Relaxed point defects in Zn3In2O6 (P1)

Each is one defect in a periodic cell, named by the atoms that it adds and removes. Nearby atoms may have rearranged, and its site needn't be the most stable one. Unless it was free, the lattice is the bulk crystal's, which may come from another functional.

O in place of one In atom (In15O49Zn24, charge -5), loosely relaxed in r2SCAN:
88
Lattice="5.8073 -6.7303 0.0029 5.8229 6.7256 0.0017 1.0061 1.7083 14.1542" pbc="T T T"
Zn 2.635 -1.656 0.078
O 7.816 -3.244 0.62
O 7.889 0.075 0.573
O 4.981 1.714 0.604
O 5.063 -4.854 0.683
O 5.231 -1.533 0.675
O 1.956 0.228 0.693
O 7.761 3.138 0.696
O 4.779 5.066 0.692
O 2.844 -1.639 2.465
Zn 4.934 -4.981 2.628
Zn 7.766 -3.298 2.639
Zn 7.815 0.101 2.572
Zn 4.93 1.752 2.569
In 4.88 -1.658 2.706
Zn 2.015 0.115 2.702
Zn 7.792 3.342 2.691
In 4.819 5.062 2.775
O 8.588 -1.597 3.072
O 8.844 1.689 3.142
O 3.021 1.813 3.103
O 5.881 3.326 3.108
O 5.908 -3.4 3.166
O 5.913 0.147 3.165
O 5.892 6.833 3.154
O 4.722 -1.683 4.949
O 2.13 -0.042 4.989
O 7.807 3.608 5.02
O 4.844 5.035 5.04
O 7.725 -3.197 5.323
O 7.871 0.012 5.338
In 2.952 1.811 5.348
Zn 5.826 -3.243 5.432
In 5.856 -0.02 5.386
O 4.97 1.805 5.441
In 8.754 1.835 5.352
O 10.778 1.778 5.394
Zn 5.929 3.463 5.436
In 5.938 6.732 5.401
Zn 8.793 -1.643 5.556
Zn 2.947 -1.628 5.726
O 5.748 -3.241 7.486
O 5.827 -0.03 7.507
O 2.896 1.719 7.518
O 8.702 1.79 7.511
O 5.856 3.485 7.481
O 5.91 6.782 7.515
O 2.918 -1.573 7.638
O 8.806 -1.611 7.558
Zn 7.714 -3.276 8.014
Zn 10.693 1.771 8.029
Zn 7.783 0.036 8.067
Zn 4.895 1.757 8.052
Zn 4.907 5.121 8.127
Zn 4.853 -1.638 8.21
Zn 7.731 3.463 8.15
Zn 1.996 0.114 8.306
O 7.538 -3.126 9.891
O 5.091 1.609 9.943
O 7.778 0.04 10.008
O 10.653 1.718 9.981
O 7.722 3.393 10.032
O 4.842 5.126 10.03
O 4.749 -1.562 10.114
O 7.579 6.658 10.157
In 5.769 -3.263 11
In 8.726 -1.73 10.972
In 8.704 1.734 10.996
In 5.765 3.322 10.972
In 5.843 0.022 11.165
In 5.847 6.828 11.341
In 8.649 5.389 11.43
O 9.427 3.482 12.034
O 3.898 3.43 12.068
O 6.942 -1.707 12.15
O 9.622 0.016 12.152
O 6.836 1.686 12.178
O 6.529 4.858 12.188
O 11.613 2.021 12.537
O 4.506 -0.624 12.654
O 7.811 6.832 13.028
Zn 6.881 -1.473 14.045
Zn 1.198 1.64 13.95
In 10.035 3.413 13.959
Zn 9.77 0.106 14.088
Zn 6.98 1.807 14.084
In 4.025 3.514 14.055
Zn 6.964 5.256 14.053

O in place of one In atom (In15O49Zn24, charge -2, atomic moments summing to 0.9 μB), relaxed in r2SCAN:
88
Lattice="5.8073 -6.7303 0.0029 5.8229 6.7256 0.0017 1.0061 1.7083 14.1542" pbc="T T T"
Zn 2.923 -1.54 0.002
In 8.732 1.705 0.086
Zn 5.915 3.718 0.153
O 4.912 -5.032 0.62
O 7.616 -3.092 0.637
O 4.805 -1.839 0.622
O 1.783 -0.161 0.621
O 7.828 3.466 0.584
O 4.772 5.286 0.583
O 7.738 -0.014 0.663
O 4.755 1.077 0.804
O 5.781 3.293 2.374
Zn 7.737 -3.376 2.515
Zn 1.957 0.126 2.493
Zn 4.891 -5.025 2.644
Zn 7.759 0.002 2.733
Zn 7.711 3.432 2.726
In 4.811 5.073 2.741
In 4.791 -1.764 2.777
Zn 4.807 1.695 2.847
O 2.774 -1.582 3.031
O 8.762 1.721 3.02
O 8.606 -1.703 3.132
O 5.829 0.017 3.138
O 5.881 -3.466 3.193
O 2.861 1.739 3.187
O 5.871 6.822 3.21
O 7.58 3.501 4.983
O 4.857 4.919 5.01
O 4.737 -1.739 5.096
O 4.972 1.84 5.073
O 7.814 0.004 5.195
In 5.795 -0.021 5.431
In 2.923 1.809 5.372
In 8.675 1.831 5.352
In 5.833 6.694 5.426
Zn 5.82 -3.308 5.478
Zn 2.851 -1.728 5.539
Zn 8.771 -1.637 5.482
O 2.031 -0.007 5.523
O 10.684 1.758 5.476
O 7.705 -3.204 5.617
Zn 5.83 3.43 5.773
O 5.767 -3.278 7.616
O 2.887 -1.693 7.602
O 8.818 -1.547 7.574
O 5.806 0.037 7.563
O 3.009 1.742 7.57
O 8.631 1.785 7.551
O 5.817 6.743 7.59
O 5.828 3.423 7.699
Zn 7.751 -3.245 7.943
Zn 1.987 0.065 8.042
Zn 10.64 1.758 8
Zn 4.797 -1.664 8.118
Zn 7.784 0.039 8.115
Zn 4.871 1.733 8.207
Zn 4.861 5.101 8.231
Zn 7.748 3.44 8.26
O 7.763 -3.282 9.961
O 1.987 0.101 10.047
O 10.641 1.742 10.007
O 4.825 -1.602 10.079
O 7.778 0.041 10.079
O 4.955 1.736 10.134
O 7.729 3.443 10.22
O 4.948 5.125 10.161
In 5.851 -3.299 10.969
In 8.758 -1.652 11.129
In 5.841 0.049 11.136
In 8.747 1.724 11.1
In 2.958 1.789 11.092
In 5.86 6.825 11.099
In 8.741 5.161 11.155
In 5.82 3.447 11.401
O 6.774 -4.934 12.105
O 6.781 -1.653 12.146
O 3.829 3.425 12.104
O 3.92 0.079 12.192
O 9.719 0.093 12.173
O 9.75 3.412 12.164
O 6.866 1.671 12.257
O 6.881 5.243 12.285
Zn 6.886 -4.927 14.046
O 5.717 3.76 14.037
Zn 6.912 -1.726 14.091
Zn 9.742 -0.025 14.119
Zn 6.945 1.321 14.151

O in place of one In atom (In15O49Zn24, charge -4, atomic moments summing to 0.9 μB), loosely relaxed in r2SCAN:
88
Lattice="5.8073 -6.7303 0.0029 5.8229 6.7256 0.0017 1.0061 1.7083 14.1542" pbc="T T T"
Zn 2.83 -1.698 0.241
O 7.814 -3.236 0.619
O 5.066 -1.586 0.65
O 7.851 -0.011 0.574
O 5.012 1.707 0.592
O 5.084 -4.923 0.657
O 1.983 0.234 0.715
O 7.83 3.088 0.706
O 4.869 5.043 0.652
O 2.844 -1.653 2.454
Zn 4.951 -5.007 2.614
Zn 7.832 0.088 2.587
Zn 4.948 1.723 2.566
Zn 7.787 -3.306 2.654
In 4.881 -1.677 2.734
Zn 2.019 0.114 2.719
Zn 7.803 3.32 2.703
In 4.861 5.043 2.755
O 8.637 -1.611 3.016
O 5.914 -3.416 3.134
O 8.866 1.672 3.134
O 3.045 1.804 3.097
O 5.895 3.299 3.09
O 5.923 0.115 3.15
O 5.901 6.82 3.156
O 4.72 -1.687 4.958
O 2.132 -0.04 4.993
O 7.821 3.603 5.005
O 4.853 5.024 5.031
O 7.729 -3.194 5.279
O 7.881 0.002 5.304
In 2.957 1.814 5.348
Zn 5.833 -3.245 5.432
In 5.867 -0.029 5.392
In 8.754 1.828 5.352
O 10.781 1.775 5.427
Zn 5.942 3.454 5.433
In 5.939 6.722 5.405
O 4.979 1.795 5.458
Zn 8.805 -1.653 5.555
Zn 2.942 -1.63 5.746
O 5.762 -3.228 7.489
O 5.831 -0.028 7.513
O 2.886 1.739 7.516
O 8.679 1.806 7.515
O 5.876 3.506 7.48
O 5.892 6.79 7.523
O 8.796 -1.61 7.562
O 2.913 -1.552 7.658
Zn 4.898 1.772 8.009
Zn 10.676 1.794 8.003
Zn 7.719 -3.271 8.051
Zn 7.786 0.041 8.06
Zn 4.901 5.118 8.113
Zn 4.857 -1.633 8.206
Zn 7.738 3.483 8.168
Zn 1.973 0.145 8.301
O 7.505 -3.091 9.93
O 5.106 1.7 9.908
O 7.738 0.071 10.006
O 10.59 1.747 9.972
O 4.782 5.151 10.024
O 4.725 -1.545 10.116
O 7.712 3.481 10.076
O 7.549 6.695 10.163
In 5.743 -3.27 11.024
In 8.656 -1.686 11.012
In 8.65 1.756 11.015
In 5.721 3.384 11.004
In 5.798 0.096 11.097
In 5.733 6.825 11.212
In 8.601 5.307 11.323
O 3.875 3.518 12.101
O 9.488 3.475 12.06
O 6.805 -1.641 12.174
O 9.554 0.041 12.156
O 6.785 1.738 12.179
O 6.509 4.964 12.201
O 11.689 1.915 12.502
O 4.348 -0.44 12.557
O 8.033 6.783 13.104
Zn 1.269 1.624 13.94
In 10.029 3.301 14.007
Zn 6.912 -1.518 14.087
Zn 9.83 0.066 14.08
Zn 6.943 1.743 14.089
In 4.043 3.514 14.088
Zn 7.036 5.197 14.068

Zn in place of one O atom (In16O47Zn25, charge +2), loosely relaxed in r2SCAN:
88
Lattice="5.8073 -6.7303 0.0029 5.8229 6.7256 0.0017 1.0061 1.7083 14.1542" pbc="T T T"
In 2.894 1.696 0.045
Zn 8.686 -1.637 0.08
In 8.731 1.658 0.06
Zn 5.813 -3.325 0.214
O 4.942 1.723 0.519
O 7.715 3.44 0.509
O 4.885 5.048 0.483
O 4.878 -5.11 0.631
O 7.782 -3.301 0.597
O 4.776 -1.574 0.61
O 1.902 -0.014 0.682
O 7.663 -0.004 0.666
Zn 4.845 1.672 2.446
Zn 7.826 3.443 2.446
O 5.842 -3.393 2.559
In 4.923 4.924 2.576
Zn 4.856 -5.033 2.734
Zn 7.75 -3.305 2.781
In 4.814 -1.658 2.779
O 8.73 -1.63 2.83
Zn 7.79 0.046 2.765
Zn 1.94 0.059 2.767
O 3.001 1.722 3.046
O 8.686 1.81 3.038
O 2.773 -1.675 3.088
O 5.814 6.726 3.122
O 5.817 0.158 3.169
Zn 6.001 3.134 4.019
O 7.675 -3.205 5.006
O 4.807 -1.742 5.031
O 10.75 1.843 5.049
O 7.88 -0.021 5.091
O 4.901 4.823 5.101
O 2.028 0.021 5.184
In 2.962 1.831 5.342
O 7.441 3.478 5.327
In 5.847 0.011 5.428
In 8.724 1.835 5.361
O 5.067 1.988 5.357
In 5.811 6.722 5.36
Zn 2.881 -1.694 5.465
Zn 8.758 -1.689 5.524
Zn 5.86 -3.28 5.655
Zn 5.729 3.651 6.404
O 2.95 -1.648 7.52
O 8.745 -1.634 7.541
O 5.829 0.017 7.544
O 8.761 1.722 7.517
O 2.935 1.753 7.51
O 5.803 6.747 7.503
O 5.847 -3.319 7.618
Zn 1.965 0.03 8.06
Zn 7.778 0.037 8.136
Zn 10.7 1.735 8.14
Zn 7.782 -3.295 8.159
Zn 4.851 -1.66 8.158
Zn 4.815 1.628 8.204
O 5.837 3.418 8.203
Zn 7.912 3.419 8.191
Zn 4.747 5.24 8.3
O 1.945 0.055 10.028
O 7.799 -3.288 10.113
O 4.893 -1.631 10.114
O 7.768 0.029 10.095
O 4.851 1.652 10.132
O 10.708 1.725 10.093
O 7.881 3.396 10.119
O 4.812 5.166 10.196
In 5.862 3.402 10.97
In 5.874 -3.303 11.13
In 2.921 1.709 11.086
In 8.763 1.701 11.121
In 8.761 5.116 11.091
In 8.712 -1.606 11.227
In 5.842 0.029 11.204
In 5.847 6.797 11.173
O 6.824 5.071 12.11
O 6.83 -4.992 12.197
O 3.864 0.041 12.208
O 6.813 1.749 12.157
O 3.927 3.384 12.154
O 9.748 3.408 12.17
O 6.795 -1.635 12.322
O 9.708 0.094 12.265
Zn 6.826 5.121 14.01
Zn 3.899 0.102 14.136
Zn 1.029 1.72 14.14
Zn 6.825 1.675 14.082

Zn in place of one O atom (In16O47Zn25, charge +4), loosely relaxed in r2SCAN:
88
Lattice="5.8073 -6.7303 0.0029 5.8229 6.7256 0.0017 1.0061 1.7083 14.1542" pbc="T T T"
Zn 5.75 -3.225 0.017
Zn 8.756 -1.615 0.088
Zn 5.997 0.08 0.054
O 4.579 1.558 0.078
In 8.837 1.692 0.073
Zn 5.728 3.335 0.083
O 2.006 0.104 0.417
O 5.003 -5.05 0.528
O 4.762 -1.487 0.504
O 7.672 3.298 0.51
O 4.914 5.147 0.476
Zn 2.695 -1.761 0.578
O 7.763 0.038 0.647
In 2.697 2.033 0.876
O 5.999 -3.387 2.377
O 8.614 -1.817 2.401
O 5.754 3.206 2.38
Zn 4.955 -5.009 2.631
O 2.799 -1.719 2.634
In 4.866 -1.712 2.721
Zn 7.825 -0.023 2.725
In 4.845 5.028 2.652
Zn 7.659 3.262 2.765
O 2.895 1.748 2.938
Zn 1.976 -0.032 3.005
O 8.825 1.681 2.976
O 5.871 0.052 3.139
Zn 4.894 1.709 3.105
O 5.874 6.769 3.116
Zn 7.662 -3.204 3.286
O 7.632 3.481 4.943
O 4.772 4.901 4.931
O 4.799 -1.805 4.975
O 7.918 -0.112 5.033
O 2.063 -0.033 5.119
O 10.832 1.84 5.085
O 7.698 -3.228 5.224
O 4.903 1.787 5.175
In 8.775 1.775 5.256
In 5.887 -0.067 5.423
In 5.794 6.677 5.38
Zn 2.915 -1.759 5.568
In 2.9 1.762 5.659
Zn 5.852 3.449 5.711
Zn 5.796 -3.285 5.801
Zn 8.813 -1.673 5.76
O 8.752 1.755 7.439
O 2.935 -1.637 7.53
O 5.793 6.725 7.524
O 5.833 0.07 7.553
O 5.855 -3.266 7.739
O 8.772 -1.597 7.693
O 2.897 1.754 7.749
O 5.842 3.471 7.673
Zn 1.903 -0.045 8.111
Zn 7.812 0.098 8.138
Zn 10.678 1.726 8.126
Zn 7.821 3.421 8.108
Zn 4.812 -1.603 8.174
Zn 4.91 1.777 8.161
Zn 7.771 -3.199 8.279
Zn 4.846 5.099 8.322
O 4.79 -1.524 10.106
O 1.877 -0.018 10.053
O 7.756 0.161 10.092
O 10.722 1.776 10.061
O 4.822 1.918 10.135
O 7.854 3.477 10.059
O 7.898 -3.147 10.259
O 4.752 5.081 10.322
In 2.799 1.685 10.863
In 5.808 0.127 11.036
In 5.834 -3.239 11.097
In 8.774 1.821 11.066
In 5.998 3.511 11.055
In 8.749 5.179 11.218
In 5.812 6.833 11.235
In 8.636 -1.401 11.405
O 6.832 -4.923 12.104
O 6.619 -1.515 12.175
O 3.893 0.331 12.195
O 9.714 0.295 12.227
O 6.703 1.797 12.206
O 9.727 3.477 12.155
O 6.831 5.134 12.228
Zn 4.718 1.689 13.315
O 8.744 -1.602 13.82
Zn 1.092 1.721 14.041

Zn in place of one In atom (In15O48Zn25, charge -1), loosely relaxed in r2SCAN:
88
Lattice="5.8073 -6.7303 0.0029 5.8229 6.7256 0.0017 1.0061 1.7083 14.1542" pbc="T T T"
Zn 5.777 3.4 0.002
Zn 5.879 -3.353 0.197
Zn 8.696 -1.685 0.207
In 8.7 1.73 0.235
O 7.817 -3.413 0.542
O 1.96 0.056 0.544
O 4.851 1.704 0.529
O 4.91 -5.115 0.588
O 4.78 -1.63 0.585
O 7.618 0.004 0.604
O 7.696 3.504 0.622
O 4.915 5.095 0.588
Zn 1.986 0.094 2.511
Zn 4.821 1.696 2.503
O 5.866 -3.4 2.582
O 8.637 -1.65 2.607
Zn 4.904 -5.044 2.716
Zn 7.787 -3.394 2.668
Zn 7.722 0.041 2.726
In 4.795 -1.688 2.757
Zn 7.711 3.434 2.782
In 4.856 5.035 2.754
O 8.751 1.735 2.855
O 5.806 3.251 3.033
O 2.778 -1.58 3.071
O 5.789 0.111 3.166
O 2.961 1.674 3.172
O 5.939 6.781 3.167
O 7.661 -3.174 5.038
O 4.834 -1.782 5.036
O 7.891 -0.04 5.042
O 4.741 5.008 5.038
O 10.759 1.839 5.063
O 7.708 3.481 5.102
In 5.859 -0.028 5.405
In 2.909 1.835 5.368
In 8.749 1.78 5.387
In 5.822 6.73 5.41
Zn 2.941 -1.687 5.503
O 2.024 0.002 5.618
O 4.938 1.779 5.619
Zn 5.845 3.476 5.551
Zn 5.856 -3.298 5.7
Zn 8.706 -1.689 5.677
O 8.741 1.722 7.548
O 2.999 -1.674 7.589
O 8.745 -1.628 7.64
O 5.898 -0.034 7.565
O 2.899 1.828 7.587
O 5.889 3.506 7.607
O 5.755 6.785 7.563
O 5.829 -3.33 7.661
Zn 1.986 0.048 7.989
Zn 4.896 1.766 7.99
Zn 7.801 3.453 8.135
Zn 7.759 -3.285 8.205
Zn 4.867 -1.644 8.188
Zn 7.799 0.043 8.195
Zn 10.676 1.732 8.195
Zn 4.868 5.094 8.192
O 1.944 0.045 10.017
O 4.903 1.707 10.012
O 4.887 -1.648 10.147
O 7.8 0.042 10.148
O 10.67 1.748 10.149
O 7.821 3.393 10.111
O 4.86 5.127 10.144
O 7.763 -3.267 10.153
In 2.945 1.723 11.038
In 5.85 3.405 11.089
In 8.74 5.112 11.113
In 5.852 -3.304 11.222
In 5.845 0.045 11.166
In 8.755 1.718 11.219
In 5.848 6.784 11.17
In 8.748 -1.617 11.268
O 3.934 3.366 12.137
O 6.838 -5.015 12.178
O 3.882 0.066 12.169
O 6.786 1.738 12.189
O 6.828 5.091 12.191
O 6.795 -1.62 12.306
O 9.734 0.071 12.309
O 9.71 3.433 12.269
Zn 3.88 0.1 14.133
Zn 1.074 1.701 14.129
Zn 6.741 1.715 14.146
Zn 3.936 3.415 14.1

In in place of one O atom (In17O47Zn24, charge +1), loosely relaxed in r2SCAN:
88
Lattice="5.8073 -6.7303 0.0029 5.8229 6.7256 0.0017 1.0061 1.7083 14.1542" pbc="T T T"
Zn 11.604 -0.032 0.01
In 8.71 1.606 0.032
Zn 5.747 -3.324 0.224
Zn 8.711 -1.666 0.195
O 4.878 1.721 0.431
O 7.734 3.443 0.408
O 7.713 -3.319 0.569
O 4.736 -1.562 0.626
O 1.876 -0.049 0.648
O 4.907 5.021 0.562
O 4.848 -5.13 0.657
O 7.623 -0.013 0.674
Zn 8.34 3.623 2.189
Zn 4.558 1.436 2.289
O 5.797 -3.38 2.547
O 8.737 -1.663 2.641
Zn 1.872 0.05 2.694
In 4.962 4.865 2.733
Zn 4.842 -5.029 2.778
Zn 7.707 -3.294 2.793
In 4.923 -1.567 2.83
Zn 7.848 0.015 2.773
O 2.876 1.704 3.082
O 8.568 1.888 3.056
O 5.803 6.743 3.144
O 2.845 -1.567 3.179
O 5.878 0.313 3.202
In 6.377 2.663 3.658
O 7.699 -3.181 4.998
O 10.774 1.882 5.017
O 4.855 -1.721 5.063
O 7.912 -0.001 5.06
O 4.803 4.942 5.102
O 5.085 1.954 5.338
O 7.508 3.446 5.328
O 2.032 0.022 5.369
In 2.978 1.835 5.353
In 5.812 6.748 5.388
Zn 2.913 -1.694 5.465
In 5.883 0.004 5.535
In 8.797 1.814 5.516
Zn 8.724 -1.669 5.635
Zn 5.89 -3.268 5.676
Zn 5.716 3.662 6.197
O 2.964 -1.668 7.547
O 2.944 1.782 7.538
O 5.783 6.773 7.545
O 5.85 -3.319 7.64
O 8.725 -1.627 7.618
O 5.847 0.033 7.636
O 8.763 1.721 7.628
Zn 1.971 0.027 7.998
O 5.822 3.458 8.045
Zn 7.777 -3.303 8.182
Zn 4.848 -1.666 8.173
Zn 7.789 0.035 8.201
Zn 4.83 1.688 8.192
Zn 10.727 1.744 8.191
Zn 7.847 3.447 8.191
Zn 4.782 5.209 8.282
O 1.922 0.052 9.997
O 7.771 -3.274 10.129
O 4.888 -1.635 10.123
O 7.77 0.031 10.144
O 4.858 1.683 10.121
O 10.693 1.73 10.132
O 7.838 3.388 10.125
O 4.809 5.159 10.198
In 2.891 1.709 11.035
In 5.85 3.408 11.017
In 8.741 5.118 11.061
In 5.862 -3.304 11.159
In 5.834 0.033 11.189
In 8.754 1.699 11.153
In 5.833 6.8 11.186
In 8.707 -1.593 11.256
O 3.851 0.059 12.137
O 3.899 3.374 12.108
O 9.723 3.415 12.15
O 6.822 5.082 12.112
O 6.826 -4.999 12.207
O 6.797 1.748 12.163
O 6.767 -1.635 12.323
O 9.713 0.09 12.319
Zn 3.907 0.134 14.042
Zn 6.804 5.135 14.028
Zn 6.809 1.665 14.084
In 3.806 3.401 14.139

In in place of one O atom (In17O47Zn24, charge +3), loosely relaxed in r2SCAN:
88
Lattice="5.8073 -6.7303 0.0029 5.8229 6.7256 0.0017 1.0061 1.7083 14.1542" pbc="T T T"
Zn 0.069 0.011 0.012
Zn 8.798 -1.553 0.084
Zn 5.846 -3.301 0.181
In 8.723 1.767 0.178
O 4.915 -5.081 0.587
O 7.798 -3.165 0.606
O 4.939 5.092 0.609
O 4.792 -1.503 0.678
O 7.723 0.027 0.679
O 2.039 0.106 0.668
O 4.893 1.642 0.651
O 7.668 3.499 0.702
Zn 3.926 0.075 1.676
O 5.964 -3.562 2.516
Zn 10.633 1.633 2.686
Zn 7.851 -3.338 2.771
O 2.963 -1.464 2.82
Zn 7.795 0.039 2.768
Zn 7.776 3.575 2.774
In 4.931 4.91 2.776
O 8.713 -1.63 2.87
O 8.684 1.823 2.934
In 5.261 2.176 2.922
In 4.983 -1.919 3.001
Zn 1.835 0.143 3.004
O 3.129 1.682 2.996
O 5.752 0.097 3.091
O 5.786 6.747 3.161
O 7.651 3.615 4.919
O 7.674 -3.213 5.007
O 7.854 0.024 5.045
O 10.743 1.88 5.043
O 4.833 -1.777 5.123
O 2.021 0.047 5.139
O 5.037 1.894 5.149
O 4.83 4.954 5.077
In 8.714 1.88 5.329
In 2.969 1.855 5.447
In 5.855 0 5.489
In 5.775 6.765 5.451
Zn 8.732 -1.655 5.554
Zn 2.913 -1.627 5.631
Zn 5.896 -3.338 5.775
Zn 5.921 3.539 5.837
O 8.742 1.794 7.484
O 2.949 -1.598 7.594
O 8.741 -1.595 7.56
O 5.836 0.057 7.582
O 2.954 1.784 7.565
O 5.823 6.817 7.562
O 5.854 -3.292 7.698
O 5.866 3.459 7.748
Zn 1.964 0.077 8.135
Zn 7.814 0.087 8.14
Zn 7.797 -3.245 8.202
Zn 4.862 -1.631 8.213
Zn 4.888 1.75 8.186
Zn 10.667 1.774 8.196
Zn 7.828 3.462 8.189
Zn 4.828 5.145 8.19
O 7.793 -3.249 10.142
O 1.961 0.082 10.083
O 7.79 0.104 10.092
O 4.886 1.737 10.117
O 10.708 1.789 10.141
O 7.852 3.448 10.119
O 4.88 5.173 10.122
O 4.899 -1.596 10.158
In 5.886 3.455 11.039
In 8.741 -1.541 11.148
In 2.936 1.751 11.091
In 8.767 5.145 11.136
In 5.879 -3.262 11.212
In 5.86 0.075 11.19
In 8.782 1.762 11.156
In 5.859 6.828 11.174
O 3.944 3.455 12.093
O 6.862 -4.968 12.226
O 3.892 0.091 12.222
O 6.827 1.784 12.164
O 6.82 5.103 12.194
O 6.834 -1.573 12.321
O 9.742 0.11 12.26
O 9.724 3.471 12.255
Zn 6.96 1.656 14.048
Zn 3.84 0.036 14.133
In 3.888 3.606 14.094
Zn 6.827 5.161 14.101

In in place of one O atom (In17O47Zn24, charge +5), loosely relaxed in r2SCAN:
88
Lattice="5.8073 -6.7303 0.0029 5.8229 6.7256 0.0017 1.0061 1.7083 14.1542" pbc="T T T"
Zn 8.761 -1.623 0.074
In 8.85 1.729 0.08
Zn 5.691 3.33 0.078
Zn 6.026 0.162 0.235
O 4.551 1.585 0.329
O 1.975 0.126 0.448
O 5.019 -5.026 0.519
O 4.715 -1.472 0.512
O 7.632 3.296 0.485
O 4.921 5.149 0.472
O 7.817 0.044 0.649
Zn 2.539 -1.762 0.781
In 2.567 2.12 1.013
O 6.087 -3.403 2.343
O 8.632 -1.863 2.368
O 5.781 3.224 2.432
Zn 4.995 -5.014 2.64
In 4.907 -1.756 2.73
O 2.825 -1.741 2.733
Zn 7.879 -0.037 2.729
In 4.861 5.036 2.651
Zn 7.649 3.225 2.859
O 2.89 1.747 3.033
O 8.859 1.683 2.952
Zn 2.023 -0.043 3.129
O 5.895 0.038 3.072
Zn 4.9 1.693 3.055
O 5.919 6.761 3.111
Zn 7.678 -3.146 3.393
O 4.783 4.909 4.924
O 4.838 -1.808 4.958
O 7.937 -0.123 4.978
O 10.859 1.853 5.029
O 7.653 3.454 4.975
O 2.077 -0.046 5.194
O 4.925 1.782 5.165
O 7.714 -3.219 5.3
In 8.808 1.754 5.256
In 5.91 -0.059 5.398
In 5.8 6.683 5.378
Zn 2.952 -1.786 5.562
In 2.931 1.763 5.675
Zn 5.856 3.454 5.705
Zn 5.795 -3.295 5.825
Zn 8.841 -1.651 5.769
O 8.77 1.736 7.423
O 2.948 -1.658 7.516
O 5.846 0.07 7.534
O 5.778 6.735 7.508
O 5.848 -3.273 7.749
O 8.765 -1.581 7.693
O 5.851 3.487 7.674
O 2.899 1.746 7.778
Zn 4.815 -1.6 8.145
Zn 1.89 -0.081 8.06
Zn 7.815 0.107 8.134
Zn 10.682 1.724 8.131
Zn 4.925 1.781 8.117
Zn 7.844 3.401 8.069
Zn 7.761 -3.179 8.252
Zn 4.836 5.122 8.306
O 1.83 -0.068 10.008
O 7.862 3.445 10.037
O 4.769 -1.547 10.077
O 7.751 0.202 10.093
O 10.728 1.773 10.061
O 4.821 1.92 10.095
O 7.879 -3.123 10.233
O 4.725 5.102 10.298
In 2.751 1.674 10.695
In 5.795 0.114 10.938
In 5.989 3.532 10.949
In 5.828 -3.236 11.084
In 8.799 1.828 11.065
In 8.723 5.157 11.205
In 5.802 6.828 11.236
In 8.627 -1.396 11.389
O 6.855 -4.926 12.069
O 6.599 -1.482 12.142
O 3.833 0.31 12.06
O 9.698 0.298 12.228
O 9.722 3.479 12.157
O 6.791 5.1 12.216
O 6.574 1.846 12.273
In 4.698 1.689 13.321
O 8.75 -1.628 13.78
Zn 1.04 1.733 14.005
Zn 6.746 -1.505 14.114

In in place of one O atom (In17O47Zn24, charge +2, atomic moments summing to 0.7 μB), loosely relaxed in r2SCAN:
88
Lattice="5.8073 -6.7303 0.0029 5.8229 6.7256 0.0017 1.0061 1.7083 14.1542" pbc="T T T"
Zn 11.601 -0.032 0.011
In 8.706 1.602 0.017
Zn 5.747 -3.325 0.223
Zn 8.707 -1.667 0.193
O 4.868 1.716 0.438
O 7.744 3.44 0.418
O 7.713 -3.323 0.592
O 4.734 -1.551 0.647
O 4.91 5.019 0.584
O 4.832 -5.132 0.674
O 1.881 -0.038 0.655
O 7.622 -0.007 0.683
Zn 8.332 3.625 2.197
Zn 4.553 1.447 2.289
O 5.792 -3.38 2.551
O 8.719 -1.659 2.649
Zn 1.872 0.05 2.694
In 4.939 4.876 2.74
Zn 4.841 -5.031 2.781
Zn 7.704 -3.3 2.794
In 4.927 -1.57 2.833
Zn 7.843 0.022 2.772
O 2.879 1.701 3.09
O 8.553 1.892 3.07
O 5.805 6.739 3.146
O 2.855 -1.565 3.173
O 5.866 0.311 3.194
In 6.376 2.666 3.659
O 7.695 -3.18 4.988
O 4.864 -1.721 5.049
O 10.769 1.874 5.01
O 7.899 0.004 5.054
O 4.802 4.936 5.082
O 5.09 1.949 5.317
O 7.511 3.441 5.314
O 2.038 0.023 5.352
In 2.978 1.839 5.353
In 5.818 6.743 5.387
Zn 2.918 -1.694 5.464
In 5.878 0.002 5.541
In 8.799 1.811 5.523
Zn 8.72 -1.669 5.633
Zn 5.891 -3.276 5.678
Zn 5.716 3.661 6.191
O 2.97 -1.673 7.531
O 2.951 1.784 7.524
O 5.788 6.767 7.53
O 5.852 -3.322 7.632
O 8.73 -1.626 7.606
O 5.849 0.029 7.63
O 8.772 1.716 7.623
Zn 1.979 0.025 8
O 5.827 3.457 8.033
Zn 7.781 -3.301 8.182
Zn 4.848 -1.673 8.181
Zn 7.794 0.03 8.206
Zn 4.833 1.69 8.196
Zn 10.74 1.737 8.198
Zn 7.854 3.445 8.195
Zn 4.785 5.207 8.287
O 1.923 0.053 9.993
O 7.771 -3.272 10.125
O 4.889 -1.634 10.124
O 7.769 0.03 10.143
O 4.859 1.685 10.12
O 10.696 1.727 10.133
O 7.838 3.39 10.123
O 4.811 5.161 10.199
In 2.89 1.709 11.034
In 5.853 3.409 11.017
In 8.754 1.699 11.149
In 8.741 5.121 11.062
In 5.865 -3.303 11.159
In 5.834 0.033 11.19
In 5.835 6.8 11.19
In 8.705 -1.591 11.253
O 3.852 0.062 12.142
O 3.898 3.376 12.104
O 9.723 3.415 12.145
O 6.824 5.083 12.122
O 6.827 -4.996 12.217
O 6.797 1.747 12.166
O 6.766 -1.634 12.337
O 9.713 0.091 12.328
Zn 3.907 0.141 14.04
Zn 6.805 5.137 14.031
Zn 6.81 1.665 14.078
In 3.801 3.409 14.126
